Relaxed structures: Fm-3m LiCl(100) on Pnma GeSe(100)

8 cells of LiCl(100) on 6 of GeSe(100), with [010] along [012]; the film is strained by +4.5% and −3.9% in the plane and +0.1% along its normal. The learned potential PET-MAD placed the film on the substrate, for up to three pairs of terminations. DFT then relaxed up to 6 Å on each side of the interface, with the rest of the substrate held and the rest of the film rigid, and the same atoms of each slab alone.

The interface (64 Cl, 60 Ge, 64 Li and 60 Se atoms), relaxed in r2SCAN+rVV10:
248
Lattice="3.7854 9.1422 0 -11.3563 0 0 0 0 60.48" pbc="T T F"
Ge -8.523 2.819 7.336
Ge -4.737 2.819 7.336
Ge -0.952 2.819 7.336
Ge -4.737 7.391 7.336
Ge -0.952 7.391 7.336
Ge 2.833 7.391 7.336
Se -6.628 4.536 7.548
Se -2.842 4.536 7.548
Se 0.943 4.536 7.548
Se -6.628 9.107 7.548
Se -2.842 9.107 7.548
Se 0.943 9.107 7.548
Se -8.519 2.262 9.808
Se -4.734 2.262 9.808
Se -0.948 2.262 9.808
Se -8.519 6.833 9.808
Se -4.734 6.833 9.808
Se -0.948 6.833 9.808
Ge -10.412 0.552 10.024
Ge -6.627 0.552 10.024
Ge -2.841 0.552 10.024
Ge -6.627 5.123 10.024
Ge -2.841 5.123 10.024
Ge 0.944 5.123 10.024
Ge -8.517 4.04 12.852
Ge -4.732 4.04 12.852
Ge -0.946 4.04 12.852
Ge -4.732 8.611 12.852
Ge -0.946 8.611 12.852
Ge 2.839 8.611 12.852
Se -6.625 2.337 13.12
Se -2.839 2.337 13.12
Se 0.946 2.337 13.12
Se -6.625 6.908 13.12
Se -2.839 6.908 13.12
Se 0.946 6.908 13.12
Se -8.517 0.052 15.348
Se -4.732 0.052 15.348
Se -0.946 0.052 15.348
Se -8.517 4.623 15.348
Se -4.732 4.623 15.348
Se -0.946 4.623 15.348
Ge -10.41 1.754 15.616
Ge -6.625 1.754 15.616
Ge -2.839 1.754 15.616
Ge -6.625 6.325 15.616
Ge -2.839 6.325 15.616
Ge 0.946 6.325 15.616
Ge -8.517 2.817 18.304
Ge -4.732 2.817 18.304
Ge -0.946 2.817 18.304
Ge -4.732 7.388 18.304
Ge -0.946 7.388 18.304
Ge 2.839 7.388 18.304
Se -6.625 4.519 18.572
Se -2.839 4.519 18.572
Se 0.946 4.519 18.572
Se -6.625 9.091 18.572
Se -2.839 9.091 18.572
Se 0.946 9.091 18.572
Se -8.517 2.234 20.8
Se -4.732 2.234 20.8
Se -0.946 2.234 20.8
Se -8.517 6.805 20.8
Se -4.732 6.805 20.8
Se -0.946 6.805 20.8
Ge -10.41 0.531 21.068
Ge -6.625 0.531 21.068
Ge -2.839 0.531 21.068
Ge -6.625 5.103 21.068
Ge -2.839 5.103 21.068
Ge 0.946 5.103 21.068
Ge -8.517 4.04 23.756
Ge -4.732 4.04 23.756
Ge -0.946 4.04 23.756
Ge -4.732 8.611 23.756
Ge -0.946 8.611 23.756
Ge 2.839 8.611 23.756
Se -6.625 2.337 24.024
Se -2.839 2.337 24.024
Se 0.946 2.337 24.024
Se -6.625 6.908 24.024
Se -2.839 6.908 24.024
Se 0.946 6.908 24.024
Se -8.517 0.052 26.252
Se -4.732 0.052 26.252
Se -0.946 0.052 26.252
Se -8.517 4.623 26.252
Se -4.732 4.623 26.252
Se -0.946 4.623 26.252
Ge -10.41 1.754 26.52
Ge -6.625 1.754 26.52
Ge -2.839 1.754 26.52
Ge -6.625 6.325 26.52
Ge -2.839 6.325 26.52
Ge 0.946 6.325 26.52
Ge -8.497 2.848 29.282
Ge -4.707 2.834 29.325
Ge -0.918 2.846 29.28
Ge 2.852 7.404 29.335
Ge -4.72 7.384 29.378
Ge -0.925 7.38 29.38
Se -6.602 4.555 29.526
Se -2.825 4.561 29.469
Se 0.964 4.566 29.523
Se -2.821 9.097 29.541
Se 0.953 9.117 29.547
Se -6.605 9.11 29.593
Se -8.478 2.272 31.768
Se -4.699 2.26 31.831
Se -0.925 2.292 31.776
Se -8.516 6.829 31.816
Se -4.718 6.796 31.872
Se -0.945 6.802 31.881
Ge -6.597 0.537 31.993
Ge -2.794 0.55 32.009
Ge -10.382 0.601 32.036
Ge -2.828 5.044 31.959
Ge -6.632 5.096 32
Ge 0.969 5.094 32.009
Cl -4.407 0.418 35.276
Cl -1.079 1.52 35.297
Cl -9.132 2.688 35.314
Cl -5.798 3.827 35.318
Cl -2.483 4.985 35.302
Cl 0.83 6.121 35.286
Cl -7.202 7.223 35.297
Cl -3.921 8.42 35.313
Li -10.051 0.366 35.424
Li -3.482 2.713 35.419
Li -0.106 3.801 35.412
Li -4.881 6.152 35.435
Li -1.541 7.279 35.378
Li 1.772 8.391 35.396
Li -6.761 1.554 35.468
Li -8.158 4.953 35.457
Li -4.382 0.4 37.813
Li -1.079 1.539 37.813
Li -9.133 2.686 37.827
Li -5.801 3.832 37.832
Li -2.491 4.98 37.824
Li 0.809 6.119 37.82
Li -7.226 7.254 37.821
Li -3.91 8.402 37.824
Cl -10.069 0.396 37.879
Cl -6.752 1.548 37.892
Cl -3.437 2.686 37.873
Cl -0.131 3.83 37.87
Cl -8.174 4.971 37.888
Cl -4.853 6.115 37.884
Cl -1.542 7.263 37.864
Cl 1.764 8.396 37.866
Li -10.065 0.401 40.403
Cl -4.387 0.401 40.403
Li -6.753 1.544 40.403
Cl -1.074 1.544 40.403
Cl -9.118 2.687 40.403
Li -3.44 2.687 40.403
Cl -5.806 3.83 40.403
Li -0.128 3.83 40.403
Li -8.172 4.972 40.403
Cl -2.494 4.972 40.403
Li -4.86 6.115 40.403
Cl 0.818 6.115 40.403
Cl -7.226 7.258 40.403
Li -1.548 7.258 40.403
Cl -3.913 8.401 40.403
Li 1.765 8.401 40.403
Cl -10.065 0.401 42.947
Li -4.387 0.401 42.947
Cl -6.753 1.544 42.947
Li -1.074 1.544 42.947
Li -9.118 2.687 42.947
Cl -3.44 2.687 42.947
Li -5.806 3.83 42.947
Cl -0.128 3.83 42.947
Cl -8.172 4.972 42.947
Li -2.494 4.972 42.947
Cl -4.86 6.115 42.947
Li 0.818 6.115 42.947
Li -7.226 7.258 42.947
Cl -1.548 7.258 42.947
Li -3.913 8.401 42.947
Cl 1.765 8.401 42.947
Li -10.065 0.401 45.49
Cl -4.387 0.401 45.49
Li -6.753 1.544 45.49
Cl -1.074 1.544 45.49
Cl -9.118 2.687 45.49
Li -3.44 2.687 45.49
Cl -5.806 3.83 45.49
Li -0.128 3.83 45.49
Li -8.172 4.972 45.49
Cl -2.494 4.972 45.49
Li -4.86 6.115 45.49
Cl 0.818 6.115 45.49
Cl -7.226 7.258 45.49
Li -1.548 7.258 45.49
Cl -3.913 8.401 45.49
Li 1.765 8.401 45.49
Cl -10.065 0.401 48.033
Li -4.387 0.401 48.033
Cl -6.753 1.544 48.033
Li -1.074 1.544 48.033
Li -9.118 2.687 48.033
Cl -3.44 2.687 48.033
Li -5.806 3.83 48.033
Cl -0.128 3.83 48.033
Cl -8.172 4.972 48.033
Li -2.494 4.972 48.033
Cl -4.86 6.115 48.033
Li 0.818 6.115 48.033
Li -7.226 7.258 48.033
Cl -1.548 7.258 48.033
Li -3.913 8.401 48.033
Cl 1.765 8.401 48.033
Cl -4.387 0.399 50.549
Cl -1.075 1.542 50.549
Cl -9.119 2.685 50.549
Cl -5.807 3.828 50.549
Cl -2.494 4.97 50.549
Cl 0.818 6.113 50.549
Cl -7.226 7.256 50.549
Cl -3.914 8.399 50.549
Li -10.052 0.401 50.614
Li -6.74 1.544 50.614
Li -3.427 2.687 50.614
Li -0.115 3.83 50.614
Li -8.159 4.972 50.614
Li -4.847 6.115 50.614
Li -1.535 7.258 50.614
Li 1.778 8.401 50.614
Li -4.383 0.4 52.976
Li -1.07 1.543 52.976
Li -9.114 2.686 52.976
Li -5.802 3.829 52.976
Li -2.49 4.971 52.976
Li 0.822 6.114 52.976
Li -7.222 7.257 52.976
Li -3.909 8.4 52.976
Cl -10.062 0.398 53.156
Cl -6.749 1.541 53.156
Cl -3.437 2.683 53.156
Cl -0.125 3.826 53.156
Cl -8.169 4.969 53.156
Cl -4.857 6.112 53.156
Cl -1.544 7.255 53.156
Cl 1.768 8.397 53.156

The strained slab of Fm-3m LiCl(100) alone (64 Cl and 64 Li atoms), relaxed in r2SCAN+rVV10:
128
Lattice="3.7854 9.1422 0 -11.3563 0 0 0 0 32" pbc="T T F"
Cl -4.394 0.403 7.067
Cl -1.08 1.547 7.067
Cl -9.119 2.685 7.07
Cl -5.808 3.83 7.059
Cl -2.494 4.973 7.066
Cl 0.817 6.116 7.066
Cl -7.231 7.262 7.062
Cl -3.916 8.399 7.063
Li -10.036 0.389 7.255
Li -6.72 1.533 7.253
Li -3.408 2.675 7.252
Li -0.102 3.819 7.255
Li -8.138 4.958 7.253
Li -4.829 6.106 7.254
Li -1.522 7.251 7.255
Li 1.799 8.383 7.253
Li -4.386 0.405 9.597
Li -1.069 1.54 9.597
Li -9.109 2.688 9.599
Li -5.79 3.831 9.598
Li -2.486 4.974 9.597
Li 0.829 6.111 9.592
Li -7.22 7.261 9.598
Li -3.907 8.397 9.593
Cl -10.065 0.403 9.671
Cl -6.756 1.542 9.672
Cl -3.442 2.688 9.672
Cl -0.13 3.829 9.672
Cl -8.172 4.975 9.671
Cl -4.862 6.116 9.672
Cl -1.55 7.261 9.671
Cl 1.764 8.402 9.67
Li -10.065 0.404 12.188
Cl -4.387 0.404 12.188
Li -6.753 1.546 12.188
Cl -1.075 1.546 12.188
Cl -9.119 2.689 12.188
Li -3.441 2.689 12.188
Cl -5.807 3.832 12.188
Li -0.128 3.832 12.188
Li -8.172 4.975 12.188
Cl -2.494 4.975 12.188
Li -4.86 6.117 12.188
Cl 0.818 6.117 12.188
Cl -7.226 7.26 12.188
Li -1.548 7.26 12.188
Cl -3.914 8.403 12.188
Li 1.764 8.403 12.188
Cl -10.065 0.404 14.732
Li -4.387 0.404 14.732
Cl -6.753 1.546 14.732
Li -1.075 1.546 14.732
Li -9.119 2.689 14.732
Cl -3.441 2.689 14.732
Li -5.807 3.832 14.732
Cl -0.128 3.832 14.732
Cl -8.172 4.975 14.732
Li -2.494 4.975 14.732
Cl -4.86 6.117 14.732
Li 0.818 6.117 14.732
Li -7.226 7.26 14.732
Cl -1.548 7.26 14.732
Li -3.914 8.403 14.732
Cl 1.764 8.403 14.732
Li -10.065 0.404 17.275
Cl -4.387 0.404 17.275
Li -6.753 1.546 17.275
Cl -1.075 1.546 17.275
Cl -9.119 2.689 17.275
Li -3.441 2.689 17.275
Cl -5.807 3.832 17.275
Li -0.128 3.832 17.275
Li -8.172 4.975 17.275
Cl -2.494 4.975 17.275
Li -4.86 6.117 17.275
Cl 0.818 6.117 17.275
Cl -7.226 7.26 17.275
Li -1.548 7.26 17.275
Cl -3.914 8.403 17.275
Li 1.764 8.403 17.275
Cl -10.065 0.404 19.819
Li -4.387 0.404 19.819
Cl -6.753 1.546 19.819
Li -1.075 1.546 19.819
Li -9.119 2.689 19.819
Cl -3.441 2.689 19.819
Li -5.807 3.832 19.819
Cl -0.128 3.832 19.819
Cl -8.172 4.975 19.819
Li -2.494 4.975 19.819
Cl -4.86 6.117 19.819
Li 0.818 6.117 19.819
Li -7.226 7.26 19.819
Cl -1.548 7.26 19.819
Li -3.914 8.403 19.819
Cl 1.764 8.403 19.819
Cl -4.387 0.402 22.335
Cl -1.075 1.545 22.335
Cl -9.119 2.687 22.335
Cl -5.807 3.83 22.335
Cl -2.495 4.973 22.335
Cl 0.818 6.116 22.335
Cl -7.226 7.258 22.335
Cl -3.914 8.401 22.335
Li -10.052 0.404 22.399
Li -6.74 1.547 22.399
Li -3.428 2.689 22.399
Li -0.115 3.832 22.399
Li -8.16 4.975 22.399
Li -4.847 6.118 22.399
Li -1.535 7.261 22.399
Li 1.777 8.403 22.399
Li -4.383 0.403 24.761
Li -1.071 1.546 24.761
Li -9.115 2.688 24.761
Li -5.803 3.831 24.761
Li -2.49 4.974 24.761
Li 0.822 6.117 24.761
Li -7.222 7.26 24.761
Li -3.91 8.402 24.761
Cl -10.062 0.4 24.941
Cl -6.75 1.543 24.941
Cl -3.437 2.686 24.941
Cl -0.125 3.829 24.941
Cl -8.169 4.971 24.941
Cl -4.857 6.114 24.941
Cl -1.545 7.257 24.941
Cl 1.768 8.4 24.941
